Relaxed structures: P6/mmm LaCu2(10-11) on Fm-3m TaN(100)

3 cells of LaCu2(10-11) on 7 of TaN(100), with [1-210] along [001]; the film is strained by +2.5% and −4.2% in the plane and +1.2% along its normal. The learned potential PET-MAD placed the film on the substrate, for up to three pairs of terminations. DFT then relaxed up to 6 Å on each side of the interface, with the rest of the substrate held and the rest of the film rigid, and the same atoms of each slab alone.

The interface (30 Cu, 15 La, 42 N and 42 Ta atoms), relaxed in r2SCAN+rVV10:
129
Lattice="3.1032 3.1032 0 -12.4126 9.3095 0 0 0 38.4" pbc="T T F"
N -3.381 3.003 6.896
N -0.277 3.003 6.896
N 2.826 3.003 6.896
N -6.484 6.106 6.896
N -3.381 6.106 6.896
N -9.587 9.209 6.896
N -6.484 9.209 6.896
Ta -1.831 1.448 7.257
Ta 1.273 1.448 7.257
Ta -4.934 4.551 7.257
Ta -1.831 4.551 7.257
Ta -8.037 7.654 7.257
Ta -4.934 7.654 7.257
Ta -8.037 10.757 7.257
Ta -3.341 3.025 9.182
Ta -0.238 3.025 9.182
Ta 2.865 3.025 9.182
Ta -6.444 6.128 9.182
Ta -3.341 6.128 9.182
Ta -9.547 9.231 9.182
Ta -6.444 9.231 9.182
N -1.789 1.476 9.434
N 1.314 1.476 9.434
N -4.892 4.58 9.434
N -1.789 4.58 9.434
N -7.995 7.683 9.434
N -4.892 7.683 9.434
N -7.995 10.786 9.434
N -3.404 3.011 11.437
N -0.301 3.011 11.437
N 2.802 3.011 11.437
N -6.507 6.114 11.437
N -3.404 6.114 11.437
N -9.61 9.217 11.437
N -6.507 9.217 11.437
Ta -1.844 1.462 11.649
Ta 1.259 1.462 11.649
Ta -4.947 4.565 11.649
Ta -1.844 4.565 11.649
Ta -8.05 7.668 11.649
Ta -4.947 7.668 11.649
Ta -8.05 10.771 11.649
Ta -0.104 0.145 13.639
Ta -3.161 6.23 13.643
Ta -6.322 6.39 13.616
Ta -9.329 9.37 13.618
Ta -6.261 9.422 13.628
Ta -0.041 3.031 13.655
Ta -3.336 3.247 13.653
N -1.763 1.648 13.838
N -1.615 4.628 13.831
N 1.558 1.588 13.894
N -4.839 4.814 13.879
N -4.7 7.848 13.887
N -7.823 7.884 13.921
N -7.857 10.976 13.884
N -0.048 3.028 15.894
N -3.361 3.241 15.867
N 2.933 3.214 15.913
N -3.205 6.184 15.893
N -6.344 6.371 15.876
N -9.396 9.291 15.878
N -6.349 9.353 15.902
Ta -1.781 1.648 16.044
Ta -1.62 4.613 16.031
Ta -4.924 4.779 16.105
Ta -4.735 7.838 16.106
Ta -10.896 10.81 16.121
Ta -7.909 10.91 16.095
Ta -7.884 7.801 16.168
Ta -3.084 3.067 18.039
Ta -0.245 3.245 18.093
Ta -3.37 6.3 18.089
Ta -6.117 9.536 18.109
Ta -9.392 12.274 18.107
N -1.766 4.811 18.228
Ta -6.282 6.202 18.165
Ta -9.374 9.489 18.152
N -1.58 1.497 18.259
N 1.299 1.603 18.295
N -4.762 4.551 18.27
N -7.694 7.968 18.346
N -7.734 10.941 18.323
N -4.821 7.872 18.37
Cu 0.63 4.585 20.268
Cu -10.212 8.216 20.315
Cu -4.756 6.531 20.436
La -4.651 3.612 20.816
La 0.526 1.473 20.876
La -7.257 8.254 20.888
Cu -1.521 3.59 20.962
Cu -6.864 5.492 21.147
Cu -9.185 10.427 21.057
Cu -2.695 4.505 22.999
Cu 2.39 2.395 23.063
Cu -8.064 6.404 23.117
La 0.331 4.576 23.383
La -10.206 8.519 23.418
La -4.871 6.572 23.46
Cu 0.261 1.429 23.98
Cu -1.758 6.629 23.954
Cu -7.08 8.549 23.994
Cu -0.99 2.615 25.72
Cu -6.162 4.684 25.72
Cu -8.231 9.856 25.72
La 2.083 2.647 26.159
La -3.089 4.716 26.159
La -8.261 6.785 26.159
Cu -0.017 4.744 26.597
Cu -5.189 6.813 26.597
Cu -10.361 8.882 26.597
Cu -1.118 5.845 28.567
Cu -6.29 7.914 28.567
Cu -11.462 9.983 28.567
La -1.169 2.792 28.691
La -6.341 4.861 28.691
La -8.409 10.033 28.691
Cu 1.931 2.796 29.533
Cu -3.241 4.864 29.533
Cu -8.413 6.933 29.533
Cu 0.411 4.315 30.888
Cu -4.761 6.384 30.888
Cu -9.933 8.453 30.888
Cu -1.838 3.461 31.404
Cu -7.01 5.53 31.404
Cu -9.079 10.702 31.404
La 0.354 1.266 31.585
La -1.715 6.438 31.585
La -6.887 8.507 31.585

The slab of Fm-3m TaN(100) alone (42 N and 42 Ta atoms), relaxed in r2SCAN+rVV10:
84
Lattice="3.1032 3.1032 0 -12.4126 9.3095 0 0 0 25.6" pbc="T T F"
N -3.381 3.003 7.038
N -0.277 3.003 7.038
N 2.826 3.003 7.038
N -6.484 6.106 7.038
N -3.381 6.106 7.038
N -9.587 9.209 7.038
N -6.484 9.209 7.038
Ta -1.831 1.448 7.399
Ta 1.273 1.448 7.399
Ta -4.934 4.551 7.399
Ta -1.831 4.551 7.399
Ta -8.037 7.654 7.399
Ta -4.934 7.654 7.399
Ta -8.037 10.757 7.399
Ta -3.341 3.025 9.325
Ta -0.238 3.025 9.325
Ta 2.865 3.025 9.325
Ta -6.444 6.128 9.325
Ta -3.341 6.128 9.325
Ta -9.547 9.231 9.325
Ta -6.444 9.231 9.325
N -1.789 1.476 9.576
N 1.314 1.476 9.576
N -4.892 4.58 9.576
N -1.789 4.58 9.576
N -7.995 7.683 9.576
N -4.892 7.683 9.576
N -7.995 10.786 9.576
N -3.404 3.011 11.579
N -0.301 3.011 11.579
N 2.802 3.011 11.579
N -6.507 6.114 11.579
N -3.404 6.114 11.579
N -9.61 9.217 11.579
N -6.507 9.217 11.579
Ta -1.844 1.462 11.791
Ta 1.259 1.462 11.791
Ta -4.947 4.565 11.791
Ta -1.844 4.565 11.791
Ta -8.05 7.668 11.791
Ta -4.947 7.668 11.791
Ta -8.05 10.771 11.791
Ta -0.018 3.167 13.75
Ta -0.015 0.061 13.754
Ta -3.131 3.148 13.76
Ta -6.25 6.237 13.768
Ta -3.106 6.271 13.751
Ta -9.348 9.361 13.76
Ta -6.216 9.38 13.754
N -1.581 4.704 14.046
N -7.778 7.825 14.044
N -4.698 7.792 14.029
N -7.792 10.908 14.046
N -1.573 1.607 14.058
N 1.522 1.617 14.052
N -4.67 4.717 14.054
N -0.086 3.165 16.033
N -6.372 6.208 16.039
N -3.128 6.283 16.024
N -9.44 9.332 16.037
N -6.189 9.344 16.035
N -3.205 3.13 16.056
N 3.068 3.112 16.057
Ta -1.612 1.584 16.271
Ta 1.462 1.612 16.265
Ta -1.669 4.684 16.266
Ta -4.72 4.766 16.265
Ta -4.768 7.702 16.251
Ta -7.814 7.861 16.256
Ta -7.818 10.807 16.264
Ta -0.076 0.081 18.189
Ta -3.122 3.15 18.188
Ta -0.041 3.152 18.182
Ta -3.127 6.225 18.179
Ta -6.217 6.255 18.176
Ta -9.376 9.395 18.178
Ta -6.307 9.399 18.18
N -4.7 7.832 18.511
N -1.605 1.607 18.612
N 1.493 1.611 18.591
N -4.698 4.685 18.59
N -1.581 4.699 18.582
N -7.817 7.796 18.551
N -7.833 10.946 18.577

The strained slab of P6/mmm LaCu2(10-11) alone (30 Cu and 15 La atoms), relaxed in r2SCAN+rVV10:
45
Lattice="3.1032 3.1032 0 -12.4126 9.3095 0 0 0 24" pbc="T T F"
La 0.486 1.109 6.569
La -1.582 6.282 6.569
La -6.753 8.349 6.57
Cu 0.611 4.085 6.761
Cu -4.559 6.154 6.762
Cu -9.732 8.222 6.762
Cu -1.63 3.228 7.234
Cu -6.801 5.297 7.236
Cu -8.871 10.469 7.233
Cu 2.035 2.667 8.625
Cu -3.136 4.736 8.626
Cu -8.309 6.805 8.626
La -0.041 4.749 9.442
La -5.213 6.819 9.443
La -10.385 8.889 9.442
Cu -0.085 1.686 9.58
Cu -2.153 6.858 9.58
Cu -7.325 8.928 9.58
Cu -1.188 2.791 11.551
Cu -6.36 4.86 11.551
Cu -8.429 10.031 11.551
La 1.885 2.823 11.991
La -3.287 4.892 11.991
La -8.459 6.96 11.991
Cu -0.215 4.92 12.428
Cu -5.387 6.989 12.428
Cu -10.559 9.058 12.428
Cu 0.753 0.849 14.398
Cu -1.316 6.021 14.398
Cu -6.488 8.09 14.398
La -1.367 2.968 14.523
La -6.539 5.037 14.523
La -8.607 10.209 14.523
Cu 1.733 2.971 15.364
Cu -3.439 5.04 15.364
Cu -8.611 7.109 15.364
Cu 0.212 4.491 16.719
Cu -4.959 6.56 16.719
Cu -10.132 8.629 16.719
Cu -2.036 3.637 17.236
Cu -7.208 5.706 17.236
Cu -9.277 10.878 17.236
La 0.156 1.442 17.417
La -1.913 6.614 17.417
La -7.085 8.682 17.417
